Relaxed structures from a DFT study of the Σ11 (441)/(-2-25)[1-10] asymmetric tilt grain boundary in bcc Ta

They can include metastable forms and reference structures, such as a clean host or a free molecule. Learned potentials proposed many of the starting structures, and made any amorphous part.

One form of the boundary (Ta180), relaxed in r2SCAN:
180
Lattice="9.3474 0 -0.0012 -2.3369 13.4242 0.0107 -0.0027 2.7841 26.1912" pbc="T T T"
Ta 0 5.935 0.143
Ta 4.674 5.928 0.17
Ta 2.341 4.31 0.423
Ta 7.005 4.305 0.425
Ta -0.008 2.692 0.655
Ta 4.681 2.708 0.684
Ta 2.341 1.057 0.975
Ta 7.003 1.009 1.062
Ta 2.316 12.808 1.229
Ta 7.032 12.799 1.23
Ta 0.004 11.198 1.579
Ta 4.669 11.201 1.594
Ta 2.354 9.472 1.869
Ta 6.997 9.475 1.888
Ta 4.672 7.898 2.207
Ta 0.004 7.95 2.188
Ta 0.002 4.726 2.63
Ta 2.327 6.356 2.57
Ta 7.022 6.369 2.572
Ta 4.676 4.796 2.735
Ta -0.06 1.466 3.054
Ta 4.723 1.495 3.083
Ta 2.347 3.162 3.062
Ta 7 3.184 3.094
Ta 0.001 13.434 3.596
Ta 2.221 11.537 3.669
Ta 7.132 11.54 3.675
Ta 4.671 12.953 3.938
Ta 4.676 9.827 4.098
Ta 0.004 9.914 4.162
Ta 0.007 6.599 4.574
Ta 4.668 6.675 4.861
Ta 0.018 3.397 4.979
Ta 4.654 3.432 5.018
Ta 2.253 8.387 4.976
Ta 7.101 8.386 4.978
Ta 2.31 5.253 5.448
Ta 2.347 13.766 5.441
Ta 7.001 13.766 5.431
Ta 7.035 5.283 5.466
Ta 2.338 2.378 6.097
Ta 7.01 2.468 6.074
Ta 3.148 10.945 6.112
Ta 6.2 10.943 6.114
Ta 0.002 13.019 6.531
Ta 4.673 8.531 6.889
Ta -0.004 10.346 6.853
Ta 4.674 13.236 6.903
Ta -0.004 7.62 7.013
Ta 0.003 4.775 7.272
Ta 4.666 4.821 7.261
Ta 0.003 1.901 7.691
Ta 4.67 1.897 7.7
Ta 2.474 6.69 8.176
Ta 6.878 6.698 8.208
Ta 2.22 12.449 8.171
Ta 7.129 12.452 8.167
Ta 2.314 9.469 8.273
Ta 7.031 9.468 8.279
Ta 2.332 3.899 8.686
Ta 7.016 3.941 8.694
Ta 4.675 11.243 8.944
Ta 2.335 1.045 9.154
Ta 7.008 1.102 9.219
Ta -0.001 11.478 9.495
Ta -0.003 8.678 9.642
Ta 4.672 8.627 9.731
Ta 0.007 5.896 9.791
Ta 4.666 5.892 9.867
Ta 0.021 3.112 10.18
Ta 4.651 3.106 10.186
Ta 2.304 13.669 10.603
Ta 7.04 13.67 10.6
Ta 2.357 10.746 10.858
Ta 6.987 10.752 10.868
Ta 2.305 7.883 11.021
Ta 7.035 7.885 11.047
Ta 2.339 5.079 11.317
Ta 7.005 5.082 11.289
Ta 7.007 2.253 11.649
Ta 2.336 2.291 11.698
Ta 4.676 12.737 11.885
Ta -0.005 12.808 12.018
Ta -0.003 9.936 12.301
Ta 4.672 9.929 12.272
Ta 0.001 7.09 12.479
Ta 4.664 7.111 12.497
Ta 0.005 4.271 12.755
Ta 4.66 4.263 12.776
Ta -0.003 1.402 13.095
Ta 4.671 1.402 13.095
Ta 2.345 11.965 13.413
Ta 6.999 11.957 13.434
Ta 2.341 9.118 13.692
Ta 7.003 9.139 13.71
Ta 2.332 6.3 13.917
Ta 7.007 6.292 13.888
Ta 7.01 3.42 14.171
Ta 2.328 3.491 14.304
Ta 4.668 13.938 14.491
Ta -0.003 13.976 14.54
Ta -0.001 11.147 14.9
Ta 4.666 11.149 14.872
Ta -0.031 8.344 15.142
Ta 4.699 8.345 15.168
Ta 0.017 5.477 15.321
Ta 4.647 5.483 15.331
Ta -0.036 2.559 15.589
Ta 4.701 2.56 15.586
Ta 2.353 13.123 16.003
Ta 6.983 13.116 16.009
Ta 2.339 10.337 16.322
Ta 6.998 10.333 16.398
Ta 2.333 7.601 16.458
Ta 7.007 7.551 16.547
Ta 7.006 4.751 16.694
Ta -0.004 15.127 16.97
Ta 4.669 15.184 17.035
Ta 2.33 4.985 17.245
Ta -0.012 12.288 17.495
Ta 4.673 12.33 17.503
Ta -0.027 6.76 17.91
Ta 4.691 6.76 17.916
Ta -0.125 3.777 18.022
Ta 4.784 3.78 18.018
Ta 0.126 9.531 17.981
Ta 4.53 9.538 18.013
Ta 2.335 14.331 18.489
Ta 7.001 14.328 18.498
Ta 2.339 11.407 18.929
Ta 7.002 11.453 18.917
Ta 7.009 8.609 19.176
Ta 2.33 2.992 19.286
Ta 7.009 5.883 19.336
Ta 2.331 7.698 19.3
Ta 7.003 3.21 19.658
Ta 0.805 5.286 20.075
Ta 3.856 5.284 20.077
Ta -0.006 13.761 20.115
Ta 4.666 13.851 20.092
Ta 4.657 2.463 20.748
Ta -0.03 10.946 20.723
Ta 4.695 10.975 20.741
Ta 0.004 2.462 20.758
Ta -0.096 7.843 21.211
Ta 4.751 7.842 21.213
Ta 2.35 12.797 21.171
Ta 6.986 12.832 21.21
Ta 2.337 9.554 21.328
Ta 6.998 9.63 21.615
Ta 7 6.315 22.027
Ta 2.329 6.402 22.091
Ta 2.334 3.275 22.251
Ta -0.127 4.689 22.514
Ta 4.783 4.691 22.52
Ta 7.004 2.794 22.593
Ta 0.005 13.044 23.095
Ta 4.657 13.066 23.127
Ta 2.281 14.734 23.106
Ta 7.065 14.763 23.135
Ta 2.329 11.432 23.454
Ta -0.017 9.859 23.617
Ta 4.678 9.872 23.619
Ta 7.002 11.503 23.559
Ta 2.333 8.331 23.982
Ta 7 8.279 24.001
Ta 0.008 6.753 24.301
Ta 4.651 6.756 24.32
Ta 2.336 5.027 24.595
Ta 7.001 5.031 24.61
Ta -0.027 3.429 24.959
Ta 4.689 3.421 24.96
Ta 0.002 15.22 25.127
Ta 4.664 15.172 25.214
Ta 2.323 13.521 25.505
Ta 7.013 13.536 25.534
Ta -0.001 11.923 25.764
Ta 4.664 11.919 25.766
Ta 2.33 10.301 26.019
Ta 7.004 10.293 26.046

One form of the boundary (Ta180), relaxed in r2SCAN:
180
Lattice="9.3474 0 -0.0015 -2.3369 13.4242 0.0158 2.3367 3.9444 26.193" pbc="T T T"
Ta 1.168 5.111 0.327
Ta 5.842 5.119 0.304
Ta 3.5 3.505 0.59
Ta 8.181 3.506 0.584
Ta 5.835 1.873 0.818
Ta 1.172 1.886 0.87
Ta 8.17 0.222 1.106
Ta 3.506 0.181 1.168
Ta -1.181 11.979 1.384
Ta 3.515 11.98 1.363
Ta 1.169 10.351 1.708
Ta 5.841 10.357 1.687
Ta -1.153 8.653 2.029
Ta 3.491 8.653 2.023
Ta 1.169 7.065 2.34
Ta 5.843 7.116 2.32
Ta 3.515 5.545 2.734
Ta 8.17 5.533 2.733
Ta 5.839 3.893 2.791
Ta 1.171 3.967 2.904
Ta 5.779 0.622 3.216
Ta 1.209 0.658 3.246
Ta 3.492 2.35 3.225
Ta 8.187 2.326 3.202
Ta 5.84 12.593 3.725
Ta -1.283 10.709 3.81
Ta 3.617 10.708 3.797
Ta 1.167 12.134 4.056
Ta 1.171 8.997 4.229
Ta 5.843 9.078 4.29
Ta 5.847 5.767 4.727
Ta 1.163 5.838 5.021
Ta 5.863 2.559 5.133
Ta 3.592 7.553 5.105
Ta 8.096 7.557 5.115
Ta 1.148 2.593 5.176
Ta 3.529 4.436 5.599
Ta 8.153 4.413 5.59
Ta -1.156 12.926 5.588
Ta 3.502 12.923 5.581
Ta 8.182 1.54 6.247
Ta 3.508 1.613 6.202
Ta -0.349 10.119 6.249
Ta 2.706 10.114 6.246
Ta 5.849 12.193 6.692
Ta 1.172 7.717 7.022
Ta 5.845 9.517 6.985
Ta 1.175 12.396 7.047
Ta 5.845 6.791 7.155
Ta 5.847 3.937 7.413
Ta 1.162 3.981 7.41
Ta 3.509 14.485 7.843
Ta -1.165 14.485 7.852
Ta 3.362 5.865 8.317
Ta 8.325 5.857 8.306
Ta 3.629 11.618 8.325
Ta 8.067 11.619 8.326
Ta 3.533 8.64 8.408
Ta 8.16 8.64 8.4
Ta 3.514 3.097 8.833
Ta 8.174 3.062 8.834
Ta 1.176 10.412 9.09
Ta 5.846 13.632 9.308
Ta 1.17 13.687 9.372
Ta 5.846 10.65 9.651
Ta 5.852 7.849 9.771
Ta 5.849 5.059 9.911
Ta 1.166 7.794 9.86
Ta 1.16 5.055 10
Ta 1.154 2.263 10.339
Ta 5.86 2.273 10.328
Ta 3.537 12.832 10.782
Ta 8.154 12.834 10.778
Ta 3.482 9.92 11.003
Ta 8.209 9.922 10.979
Ta 3.532 7.048 11.147
Ta 8.154 7.042 11.168
Ta 3.502 4.239 11.421
Ta 8.178 4.252 11.449
Ta 1.171 14.826 11.809
Ta 5.841 14.863 11.838
Ta 1.174 11.925 12.096
Ta 5.843 11.981 12.203
Ta 1.165 9.102 12.399
Ta 5.847 9.099 12.416
Ta 5.849 6.239 12.587
Ta 1.154 6.262 12.611
Ta 1.158 3.413 12.902
Ta 5.845 3.412 12.891
Ta 3.498 13.987 13.297
Ta 8.185 13.986 13.287
Ta 8.189 11.136 13.577
Ta 3.494 11.16 13.602
Ta 3.496 8.3 13.773
Ta 8.178 8.296 13.79
Ta 3.5 5.418 13.985
Ta 8.17 5.474 14.093
Ta 3.502 2.536 14.351
Ta 8.172 2.573 14.38
Ta 1.165 13.147 14.74
Ta 5.842 13.16 14.768
Ta 1.189 10.357 15.02
Ta 5.811 10.351 15.042
Ta 1.135 7.477 15.21
Ta 5.861 7.479 15.186
Ta 1.189 4.565 15.41
Ta 5.807 4.566 15.407
Ta 8.19 15.136 15.85
Ta 3.483 15.126 15.86
Ta 8.183 12.344 16.189
Ta 8.177 9.604 16.329
Ta 3.494 12.34 16.278
Ta 3.492 9.55 16.418
Ta 3.497 6.749 16.538
Ta 8.173 3.712 16.817
Ta 3.497 3.767 16.881
Ta 8.167 6.987 17.099
Ta 1.169 14.337 17.354
Ta 5.829 14.302 17.356
Ta 1.183 8.758 17.789
Ta 5.81 8.759 17.781
Ta 1.276 5.78 17.863
Ta 5.714 5.781 17.864
Ta 1.018 11.542 17.882
Ta 5.981 11.534 17.871
Ta 5.834 2.913 18.346
Ta 10.508 2.914 18.337
Ta 8.181 13.418 18.779
Ta 3.497 13.462 18.776
Ta 3.498 10.608 19.034
Ta 8.168 5.003 19.142
Ta 3.498 7.882 19.204
Ta 8.171 9.682 19.167
Ta 3.494 5.206 19.497
Ta 6.637 7.285 19.942
Ta 9.692 7.28 19.94
Ta 1.161 15.858 19.942
Ta 5.835 15.786 19.987
Ta 5.842 4.476 20.608
Ta 10.499 4.473 20.601
Ta 1.19 12.986 20.599
Ta 5.814 12.963 20.59
Ta 8.195 14.806 21.012
Ta 1.247 9.842 21.073
Ta 5.751 9.846 21.084
Ta 3.48 14.84 21.056
Ta 8.18 11.561 21.168
Ta 3.496 11.632 21.462
Ta 3.5 8.321 21.899
Ta 8.172 8.402 21.96
Ta 8.176 5.265 22.132
Ta 5.726 6.691 22.391
Ta 10.626 6.689 22.379
Ta 3.503 4.806 22.464
Ta 8.134 16.741 22.942
Ta 5.851 15.049 22.964
Ta 1.156 15.072 22.987
Ta 3.564 16.777 22.973
Ta 8.172 13.432 23.285
Ta 3.504 13.506 23.398
Ta 1.173 11.866 23.456
Ta 5.828 11.854 23.455
Ta 8.174 10.334 23.849
Ta 3.5 10.283 23.869
Ta 5.852 8.746 24.166
Ta 10.496 8.746 24.16
Ta 3.502 7.042 24.502
Ta 8.174 7.048 24.48
Ta 5.829 5.418 24.826
Ta 10.524 5.42 24.805
Ta 8.174 3.794 25.005
Ta 1.173 17.177 25.083
Ta 8.171 15.513 25.319
Ta 3.508 15.526 25.37
Ta 1.162 13.893 25.604
Ta 5.843 13.894 25.598
Ta 3.502 12.28 25.885
Ta 8.175 12.288 25.862
Ta 1.168 10.657 26.193
Ta 5.842 10.657 26.193

One form of the boundary (Ta91), relaxed in r2SCAN:
91
Lattice="4.6737 0 0 2.3369 13.4242 0.0148 -2.3369 0.1701 26.4366" pbc="T T T"
Ta 3.505 5.11 0.256
Ta 1.168 3.477 0.563
Ta 3.505 1.863 0.862
Ta 1.168 0.213 1.141
Ta 5.842 12.006 1.407
Ta 3.505 10.375 1.697
Ta 5.842 8.702 1.999
Ta 3.505 7.05 2.399
Ta 1.168 5.456 2.531
Ta 3.505 3.855 2.96
Ta 1.168 2.169 3.138
Ta 3.505 0.63 3.462
Ta 3.505 12.459 3.713
Ta 5.842 10.843 3.971
Ta 3.505 9.268 4.167
Ta 1.168 7.49 4.54
Ta 1.168 4.226 4.915
Ta 1.168 0.996 5.731
Ta 3.505 2.565 5.737
Ta 3.505 5.397 5.744
Ta 5.842 12.861 6.138
Ta 3.505 11.229 6.217
Ta 3.505 8.082 6.457
Ta 1.168 9.666 6.601
Ta 1.168 6.312 7.108
Ta 1.168 3.276 7.4
Ta 3.505 13.128 8.143
Ta 3.505 9.92 8.544
Ta 3.505 1.33 8.678
Ta 3.505 4.148 8.662
Ta 3.505 6.862 8.729
Ta 5.842 11.7 9.035
Ta 1.168 8.682 9.476
Ta 1.168 5.818 9.93
Ta 1.168 3.083 10.171
Ta 1.168 0.395 10.593
Ta 3.505 11 10.881
Ta 3.505 8.084 11.141
Ta 3.505 5.177 11.372
Ta 3.505 2.319 11.557
Ta 5.842 12.916 11.891
Ta 1.168 10.074 12.208
Ta 1.168 7.212 12.51
Ta 1.168 4.348 12.791
Ta 1.168 1.519 13.071
Ta 3.505 12.104 13.366
Ta 3.505 9.275 13.646
Ta 3.505 6.411 13.926
Ta 3.505 3.549 14.228
Ta -1.168 0.708 14.546
Ta 1.168 11.305 14.879
Ta 1.168 8.446 15.065
Ta 1.168 5.54 15.295
Ta 1.168 2.624 15.556
Ta 3.505 13.229 15.844
Ta 3.505 10.541 16.265
Ta 3.505 7.805 16.506
Ta 3.505 4.942 16.96
Ta -1.168 1.923 17.402
Ta 1.168 6.762 17.708
Ta 1.168 9.476 17.775
Ta 1.168 12.294 17.758
Ta 1.168 3.704 17.892
Ta 1.168 0.495 18.294
Ta 3.505 10.347 19.037
Ta 3.505 7.311 19.329
Ta 3.505 3.958 19.835
Ta 1.168 5.542 19.98
Ta 1.168 2.395 20.22
Ta -1.168 0.763 20.299
Ta 1.168 8.226 20.692
Ta 1.168 11.058 20.699
Ta 3.505 12.628 20.705
Ta 3.505 9.398 21.522
Ta 3.505 6.133 21.897
Ta 1.168 4.356 22.269
Ta -1.168 2.781 22.465
Ta 1.168 1.165 22.724
Ta 1.168 12.993 22.975
Ta 3.505 11.454 23.298
Ta 1.168 9.768 23.477
Ta 3.505 8.168 23.906
Ta 1.168 6.574 24.038
Ta -1.168 4.922 24.437
Ta 1.168 3.248 24.74
Ta -1.168 1.617 25.029
Ta 3.505 13.41 25.295
Ta 1.168 11.76 25.575
Ta 3.505 10.147 25.873
Ta 1.168 8.513 26.18
Ta 3.505 6.882 26.437

One form of the boundary (Ta90), relaxed in r2SCAN:
90
Lattice="4.6737 0 -0.0023 2.3369 13.4242 0.0067 1.4402 2.6528 26.1511" pbc="T T T"
Ta 5.849 12.617 0.136
Ta 3.517 11.026 0.374
Ta 5.855 9.397 0.669
Ta 3.513 7.753 0.961
Ta 1.157 6.105 1.287
Ta 3.483 4.439 1.603
Ta 1.142 2.811 1.956
Ta 3.499 1.194 2.221
Ta 3.521 13.055 2.455
Ta 5.893 11.419 2.75
Ta 3.551 9.791 2.897
Ta 5.879 8.204 3.302
Ta 3.506 6.545 3.462
Ta 1.121 4.938 3.868
Ta 3.417 3.231 4.146
Ta 1.075 1.58 4.672
Ta 3.624 11.684 4.841
Ta 5.921 13.347 4.908
Ta 3.608 8.537 5.334
Ta 6.044 10.304 5.638
Ta 3.427 5.381 5.92
Ta 5.958 7.172 6.078
Ta 1.027 4.029 6.575
Ta 2.843 2.139 6.698
Ta 4.227 12.842 7.141
Ta 4.033 10.005 7.496
Ta 3.935 7.135 7.937
Ta 4.659 1.306 8.216
Ta 3.863 4.207 8.409
Ta 6.556 11.868 8.41
Ta 6.439 9.001 8.771
Ta 1.687 6.095 9.135
Ta 1.745 3.286 9.587
Ta 4.395 13.932 9.705
Ta 4.24 11.139 9.973
Ta 4.191 8.302 10.35
Ta 4.153 5.458 10.781
Ta 4.224 2.547 10.987
Ta 6.635 13.117 11.121
Ta 6.569 10.289 11.406
Ta 1.863 7.437 11.775
Ta 1.845 4.604 12.173
Ta 1.885 1.739 12.378
Ta 4.255 12.302 12.562
Ta 4.237 9.464 12.873
Ta 4.201 6.628 13.277
Ta 4.183 3.79 13.588
Ta 6.553 14.353 13.773
Ta 6.593 11.488 13.977
Ta 6.575 8.655 14.375
Ta 1.869 5.803 14.745
Ta 1.803 2.975 15.03
Ta 4.214 13.545 15.163
Ta 4.285 10.635 15.37
Ta 4.247 7.791 15.801
Ta 4.198 4.953 16.178
Ta 4.043 2.16 16.445
Ta 6.693 12.806 16.563
Ta 6.751 9.997 17.015
Ta 1.999 7.091 17.38
Ta 1.883 4.224 17.74
Ta 4.575 11.886 17.742
Ta 3.779 14.786 17.934
Ta 4.503 8.957 18.213
Ta 4.405 6.087 18.654
Ta 4.211 3.25 19.009
Ta 5.595 13.953 19.452
Ta 7.411 12.063 19.575
Ta 2.48 8.92 20.072
Ta 5.012 10.712 20.23
Ta 2.394 5.789 20.512
Ta 4.83 7.556 20.816
Ta 2.517 2.746 21.242
Ta 4.815 4.408 21.309
Ta 7.363 14.513 21.478
Ta 5.021 12.861 22.005
Ta 7.317 11.154 22.282
Ta 4.932 9.547 22.688
Ta 2.56 7.889 22.848
Ta 4.887 6.301 23.253
Ta 2.545 4.674 23.4
Ta 4.917 3.037 23.695
Ta 4.939 14.898 23.929
Ta 7.296 13.281 24.194
Ta 4.955 11.653 24.547
Ta 7.281 9.987 24.863
Ta 4.925 8.339 25.189
Ta 2.583 6.696 25.481
Ta 4.921 5.066 25.776
Ta 2.589 3.475 26.014
